Relaxed crystal structures

LiBi (P4/mmm), relaxed in r2SCAN:
{"group": "P4/mmm", "cell": {"a": 3.33, "c": 4.31}, "sites": [["Li", "1a", 0, 0, 0], ["Bi", "1d", 0.5, 0.5, 0.5]]}

Li4SrBi2 (R-3m), relaxed in r2SCAN:
{"group": "R-3m", "cell": {"a": 4.812, "c": 25.761}, "sites": [["Sr", "3a", 0, 0, 0], ["Bi", "6c", 0, 0, 0.2488], ["Li", "6c", 0, 0, 0.1367], ["Li", "6c", 0, 0, 0.4286]]}

Li6Mg3Bi4 (R3m), relaxed in r2SCAN:
{"group": "R3m", "cell": {"a": 9.596, "c": 11.711}, "sites": [["Li", "3a", 0, 0, 0], ["Li", "3a", 0, 0, 0.4825], ["Li", "3a", 0, 0, 0.7566], ["Li", "9b", 0.8405, 0.1595, 0.1553], ["Mg", "9b", 0.1615, 0.8385, 0.3185], ["Bi", "3a", 0, 0, 0.2366], ["Bi", "9b", 0.1686, 0.8314, 0.5714]]}

LiBaBi (Pnma), relaxed in r2SCAN:
{"group": "Pnma", "cell": {"a": 8.639, "b": 5.111, "c": 8.857}, "sites": [["Ba", "4c", 0.0013, 0.25, 0.71], ["Li", "4c", 0.1635, 0.25, 0.076], ["Bi", "4c", 0.2826, 0.25, 0.4082]]}

Li2BaSrBi2 (P-3m1), relaxed in r2SCAN:
{"group": "P-3m1", "cell": {"a": 4.96, "c": 8.873}, "sites": [["Sr", "1a", 0, 0, 0], ["Ba", "1b", 0, 0, 0.5], ["Li", "2d", "1/3", "2/3", 0.7808], ["Bi", "2d", "1/3", "2/3", 0.2364]]}
